Relaxed structures: InAs/In0.8125Al0.1875As0.125P0.5625Sb0.3125 on GaSb(001)

Each layer is strained to the substrate's lattice, and an alloy is one quasirandom cell.

Bulk In0.8125Al0.1875As0.125P0.5625Sb0.3125, strained in its (001) plane (3 Al, 2 As, 13 In, 9 P and 5 Sb atoms), relaxed in r2SCAN+rVV10:
32
Lattice="8.6394 0 0 0 8.6394 0 0 0 11.8531" pbc="T T T"
In 0.09 8.637 0.581
In 4.224 0.074 0.666
In 8.625 4.291 0.733
Al 4.332 4.229 0.791
P 2.245 4.283 2.034
P 2.134 0.036 2.127
P 6.401 4.165 2.095
Sb 6.503 0.101 2.252
In 2.201 6.449 3.438
In 6.427 6.261 3.542
In 2.07 2.203 3.583
Al 6.595 2.369 3.666
P 8.55 2.275 5.048
Sb 0.012 6.456 5.139
Sb 4.402 2.312 5.175
Sb 4.292 6.327 5.274
In 8.519 0.196 6.579
In 4.439 0.025 6.724
In 0 4.208 6.765
Al 4.311 4.281 6.943
P 2.225 4.268 8.15
Sb 2.127 0.029 8.241
P 6.407 4.29 8.171
As 6.516 0.031 8.298
In 6.449 2.247 9.747
In 2.143 6.293 9.717
In 6.505 6.393 9.685
In 2.195 2.328 9.785
P 0.006 2.212 11.105
P 0.001 6.403 11.127
P 4.317 2.311 11.219
As 4.33 6.332 11.249

A superlattice of the two layers (5 Al, 26 As, 43 In, 13 P and 9 Sb atoms), relaxed in r2SCAN:
96
Lattice="8.6394 0 0 0 8.6394 0 0 0 35.9817" pbc="T T T"
In 8.607 0.166 0.668
In 0.012 4.189 0.756
In 4.329 0.051 0.867
In 4.279 4.276 0.92
As 6.523 0.042 2.309
As 2.098 0.061 2.272
As 6.509 4.298 2.317
As 2.1 4.277 2.364
In 2.11 6.51 3.777
In 6.513 6.488 3.794
In 2.14 2.143 3.884
In 6.486 2.169 3.863
As 4.307 6.49 5.269
As 8.637 6.488 5.349
As 4.318 2.159 5.356
As 8.628 2.158 5.387
In 4.312 4.345 6.832
In 4.316 8.621 6.837
In 8.638 4.331 6.867
In 8.634 8.633 6.874
As 2.163 4.325 8.368
As 6.469 4.326 8.361
As 2.164 8.634 8.362
As 6.467 8.632 8.358
In 2.16 2.155 9.876
In 6.478 2.153 9.867
In 2.159 6.483 9.881
In 6.479 6.484 9.872
As 4.323 2.147 11.38
As 8.635 2.14 11.396
As 4.324 6.484 11.375
As 8.634 6.494 11.386
In 4.338 4.319 12.865
In 8.626 4.325 12.876
In 0.003 8.627 12.943
In 4.322 8.63 12.898
As 2.169 4.333 14.339
As 6.476 4.325 14.398
As 2.189 8.611 14.441
As 6.457 8.621 14.442
In 2.188 2.199 15.855
In 6.459 2.169 15.914
In 2.212 6.421 15.935
In 6.44 6.455 15.959
As 0.031 2.152 17.337
As 4.296 2.282 17.429
As 0.016 6.452 17.387
As 4.318 6.347 17.551
In 4.224 0.048 18.847
In 0.102 8.638 18.837
In 0.014 4.281 18.868
Al 4.32 4.252 18.931
P 6.408 4.16 20.224
P 2.254 4.282 20.202
P 2.159 0.035 20.34
Sb 6.487 0.103 20.451
In 2.208 6.44 21.62
In 6.429 6.241 21.7
In 2.084 2.208 21.763
Al 6.593 2.382 21.826
P 8.551 2.281 23.207
Sb 4.413 2.326 23.345
Sb 0.009 6.455 23.3
Sb 4.302 6.321 23.441
In 8.518 0.2 24.736
In 4.447 0.028 24.876
In 0.003 4.211 24.923
Al 4.314 4.286 25.108
P 2.231 4.271 26.303
P 6.408 4.293 26.322
Sb 2.134 0.03 26.393
As 6.517 0.033 26.455
In 6.502 6.389 27.833
In 2.2 2.333 27.936
In 6.446 2.255 27.892
In 2.152 6.29 27.87
P 0.003 2.228 29.24
P 0 6.391 29.26
P 4.324 2.32 29.372
As 4.336 6.328 29.407
In 0.088 8.638 30.527
In 4.229 0.079 30.661
In 8.615 4.293 30.742
Al 4.341 4.228 30.809
P 2.242 4.282 32.032
P 2.114 0.04 32.074
P 6.405 4.173 32.146
Sb 6.527 0.103 32.213
In 2.18 6.469 33.394
In 2.042 2.184 33.551
In 6.439 6.301 33.563
Al 6.621 2.328 33.675
Sb 4.385 2.191 35.1
P 8.569 2.225 35.069
Sb 0.038 6.454 35.15
Sb 4.258 6.462 35.225
